Relaxed structures: BeSnSb2

Films of BeSnSb2 with (110) faces were cut to different thicknesses. Each has the bulk's composition, and bare surfaces. Indices refer to the conventional cell of the ordered crystal (I-42d). The in-plane lattice was held at the bulk's, and all atoms relaxed.

The (110) surface of BeSnSb2 (I-42d), 6.4 Å film, relaxed in r2SCAN:
12
Lattice="7.4617 0.0075 0 -2.5177 7.0241 0 0 0 17.7334" pbc="T T F"
Sb 0.014 2.754 6.364
Sn -2.311 6.859 6.396
Be 2.042 3.602 7.308
Sb 2.556 5.963 7.37
Sb 3.599 2.49 8.782
Be 3.604 0.093 8.867
Sn -1.115 3.411 8.867
Sb -1.172 6.311 8.951
Be 7.235 0.383 10.426
Sb 2.67 6.125 10.363
Sn 2.698 3.377 11.337
Sb -0.114 2.571 11.37

The (110) surface of BeSnSb2 (I-42d), 6.4 Å film, relaxed in PBEsol:
12
Lattice="7.4111 0.0016 0 -2.5061 6.9745 0 0 0 17.7334" pbc="T T F"
Sb -0.018 2.726 6.354
Sn -2.284 6.795 6.389
Be 1.982 3.558 7.338
Sb 2.547 5.899 7.381
Sb 3.563 2.471 8.781
Be 3.594 0.079 8.867
Sn -1.103 3.382 8.867
Sb -1.173 6.273 8.953
Be 7.185 0.421 10.396
Sb 2.668 6.072 10.353
Sn 2.697 3.34 11.345
Sb -0.119 2.583 11.38

The (110) surface of BeSnSb2 (I-42d), 10.7 Å film, relaxed in r2SCAN:
20
Lattice="7.4617 0.0075 0 -2.5177 7.0241 0 0 0 21.9961" pbc="T T F"
Sb 0.087 2.796 6.38
Sb 2.215 6.032 6.567
Sn 7.17 0.125 7.142
Be 2.204 3.701 7.233
Sb 3.668 2.386 8.623
Sn -1.177 3.433 8.843
Be 1.374 6.959 8.763
Sb -0.986 6.252 9.065
Sb 2.674 6.273 10.757
Sn 2.557 3.456 10.998
Be -2.421 6.956 10.998
Sb -0.054 2.392 11.239
Sb -1.273 5.844 12.931
Be -1.139 3.384 13.233
Sn 1.316 6.977 13.154
Sb 3.94 2.772 13.373
Be 2.207 3.705 14.763
Sn 7.252 0.242 14.854
Sb 0.017 2.906 15.429
Sb 2.343 6.003 15.616

The (110) surface of BeSnSb2 (I-42d), 10.7 Å film, relaxed in PBEsol:
20
Lattice="7.4111 0.0016 0 -2.5061 6.9745 0 0 0 21.9961" pbc="T T F"
Sb 0.09 2.793 6.401
Sb 2.175 5.988 6.597
Sn 7.11 0.135 7.197
Be 2.173 3.682 7.296
Sb 3.637 2.343 8.627
Be 1.371 6.896 8.776
Sn -1.167 3.402 8.864
Sb -0.966 6.218 9.096
Sb 2.666 6.231 10.742
Sn 2.542 3.425 10.998
Be -2.4 6.9 10.998
Sb -0.057 2.359 11.254
Sb -1.273 5.781 12.9
Sn 1.309 6.923 13.132
Be -1.12 3.353 13.22
Sb 3.931 2.761 13.369
Be 2.175 3.685 14.7
Sn 7.184 0.24 14.799
Sb 0.006 2.903 15.399
Sb 2.308 5.946 15.595

The (110) surface of BeSnSb2 (I-42d), 14.9 Å film, relaxed in r2SCAN:
28
Lattice="7.4617 0.0075 0 -2.5177 7.0241 0 0 0 26.2587" pbc="T T F"
Sb 0.062 2.813 6.363
Sb 2.192 6.044 6.558
Sn 7.144 0.146 7.137
Be 2.178 3.713 7.222
Sb 3.64 2.4 8.614
Sn -1.212 3.463 8.813
Be 1.346 6.974 8.751
Sb -1.013 6.275 9.062
Sb 2.652 6.283 10.735
Sn 2.53 3.468 10.989
Be -2.453 6.984 10.996
Sb -0.082 2.413 11.194
Sb -1.323 5.92 12.906
Be -1.197 3.469 13.129
Sn 1.298 6.969 13.129
Sb 3.915 2.765 13.353
Sb 0.174 2.777 15.065
Be 2.531 3.468 15.262
Sn -2.453 6.985 15.27
Sb 2.401 5.926 15.523
Sb 3.686 2.353 17.197
Sn -1.197 3.485 17.445
Be 1.309 6.921 17.508
Sb -1.073 6.302 17.645
Be 7.176 0.217 19.037
Sn 2.234 3.768 19.122
Sb 2.47 6.439 19.7
Sb -0.154 2.505 19.896

The (110) surface of BeSnSb2 (I-42d), 14.9 Å film, relaxed in PBEsol:
28
Lattice="7.4111 0.0016 0 -2.5061 6.9745 0 0 0 26.2587" pbc="T T F"
Sb 0.064 2.807 6.4
Sb 2.151 5.998 6.606
Sn 7.081 0.154 7.212
Be 2.145 3.692 7.301
Sb 3.607 2.358 8.635
Be 1.341 6.912 8.78
Sn -1.205 3.434 8.85
Sb -0.994 6.24 9.114
Sb 2.638 6.242 10.738
Sn 2.514 3.437 11.004
Be -2.438 6.93 11.009
Sb -0.088 2.38 11.223
Sb -1.323 5.864 12.893
Be -1.188 3.442 13.129
Sn 1.288 6.913 13.129
Sb 3.898 2.751 13.365
Sb 0.184 2.765 15.036
Be 2.517 3.439 15.249
Sn -2.437 6.934 15.255
Sb 2.376 5.869 15.521
Sb 3.655 2.313 17.145
Sn -1.186 3.46 17.408
Be 1.307 6.864 17.479
Sb -1.052 6.27 17.624
Be 7.115 0.222 18.958
Sn 2.197 3.747 19.047
Sb 2.441 6.411 19.653
Sb -0.167 2.478 19.859

The (110) surface of BeSnSb2 (I-42d), 19.2 Å film, relaxed in r2SCAN:
36
Lattice="7.4617 0.0075 0 -2.5177 7.0241 0 0 0 30.5214" pbc="T T F"
Sb 0.048 2.824 6.347
Sb 2.178 6.056 6.54
Sn 7.13 0.156 7.119
Be 2.164 3.725 7.203
Sb 3.625 2.414 8.598
Be 1.33 6.987 8.732
Sn -1.227 3.473 8.798
Sb -1.028 6.285 9.045
Sb 2.638 6.294 10.714
Sn 2.516 3.48 10.976
Be -2.466 6.992 10.981
Sb -0.096 2.421 11.178
Sb -1.338 5.927 12.895
Be -1.212 3.474 13.113
Sn 1.277 6.989 13.099
Sb 3.898 2.781 13.341
Sb 0.165 2.777 15.042
Be 2.517 3.484 15.261
Sn -2.465 6.987 15.261
Sb 2.387 5.937 15.479
Sb 3.646 2.423 17.18
Sn -1.201 3.465 17.423
Be 1.265 6.997 17.408
Sb -1.086 6.285 17.627
Sb 2.633 6.303 19.343
Sn 2.52 3.486 19.546
Be -2.47 6.987 19.54
Sb -0.086 2.42 19.807
Sb -1.318 5.872 21.477
Sn 1.261 7.011 21.723
Be -1.181 3.416 21.789
Sb 3.899 2.803 21.923
Be 2.171 3.734 23.319
Sn 7.209 0.269 23.403
Sb -0.018 2.933 23.981
Sb 2.303 6.031 24.175

The (110) surface of BeSnSb2 (I-42d), 19.2 Å film, relaxed in PBEsol:
36
Lattice="7.4111 0.0016 0 -2.5061 6.9745 0 0 0 30.5214" pbc="T T F"
Sb 0.046 2.817 6.401
Sb 2.135 6.007 6.606
Sn 7.066 0.165 7.213
Be 2.128 3.7 7.299
Sb 3.591 2.372 8.639
Be 1.324 6.925 8.778
Sn -1.22 3.444 8.852
Sb -1.009 6.251 9.114
Sb 2.624 6.252 10.732
Sn 2.497 3.448 11.01
Be -2.452 6.937 11.011
Sb -0.104 2.387 11.224
Sb -1.339 5.871 12.899
Be -1.204 3.447 13.13
Sn 1.266 6.934 13.114
Sb 3.879 2.766 13.372
Sb 0.171 2.766 15.03
Be 2.498 3.456 15.261
Sn -2.449 6.935 15.261
Sb 2.36 5.879 15.491
Sb 3.614 2.39 17.149
Sn -1.191 3.438 17.407
Be 1.254 6.943 17.391
Sb -1.072 6.25 17.623
Sb 2.623 6.267 19.297
Sn 2.505 3.46 19.512
Be -2.453 6.937 19.511
Sb -0.091 2.391 19.789
Sb -1.319 5.811 21.408
Be -1.163 3.387 21.744
Sn 1.251 6.959 21.669
Sb 3.888 2.795 21.883
Be 2.143 3.722 23.222
Sn 7.141 0.272 23.309
Sb -0.025 2.934 23.915
Sb 2.269 5.98 24.121
